Relaxed surfaces of VMoO5 (P4/n)

Miller indices refer to the conventional cell with roughly a = 6.6 Å, c = 4.3 Å. A slab's termination, or an adsorbate's site, needn't be the most stable one. Unless it was free, the lattice is the bulk crystal's, which may come from another functional.

A (001) slab (8 Mo, 40 O and 8 V atoms), relaxed in r2SCAN:
56
Lattice="6.5878 0 0 0 6.5878 0 0 0 33.7399" pbc="T T F"
O 1.647 1.647 7.3
V 1.647 1.647 8.857
O 6.339 1.395 9.321
O 3.542 1.899 9.321
O 1.395 3.542 9.321
O 1.899 6.339 9.321
Mo 4.941 1.647 10.353
Mo 1.647 4.941 10.353
O 4.687 0.198 11.349
O 5.194 3.096 11.349
O 3.096 4.687 11.349
O 0.198 5.194 11.349
O 1.647 1.647 11.638
V 4.941 4.941 11.911
V 1.647 1.647 13.231
O 4.941 4.941 13.508
O 6.355 1.389 13.682
O 3.527 1.905 13.682
O 1.389 3.527 13.682
O 1.905 6.355 13.682
Mo 4.941 1.647 14.708
Mo 1.647 4.941 14.708
O 4.68 0.231 15.728
O 5.202 3.062 15.728
O 3.062 4.68 15.728
O 0.231 5.202 15.728
O 1.647 1.647 15.97
V 4.941 4.941 16.174
V 1.647 1.647 17.566
O 4.941 4.941 17.77
O 6.356 1.386 18.012
O 3.525 1.908 18.012
O 1.386 3.525 18.012
O 1.908 6.356 18.012
Mo 4.941 1.647 19.032
Mo 1.647 4.941 19.032
O 4.682 0.233 20.058
O 5.199 3.061 20.058
O 3.061 4.682 20.058
O 0.233 5.199 20.058
O 1.647 1.647 20.232
V 4.941 4.941 20.508
V 1.647 1.647 21.829
O 4.941 4.941 22.102
O 6.39 1.394 22.391
O 3.492 1.9 22.391
O 1.394 3.492 22.391
O 1.9 6.39 22.391
Mo 4.941 1.647 23.387
Mo 1.647 4.941 23.387
O 4.689 0.249 24.419
O 5.193 3.045 24.419
O 3.045 4.689 24.419
O 0.249 5.193 24.419
V 4.941 4.941 24.883
O 4.941 4.941 26.44
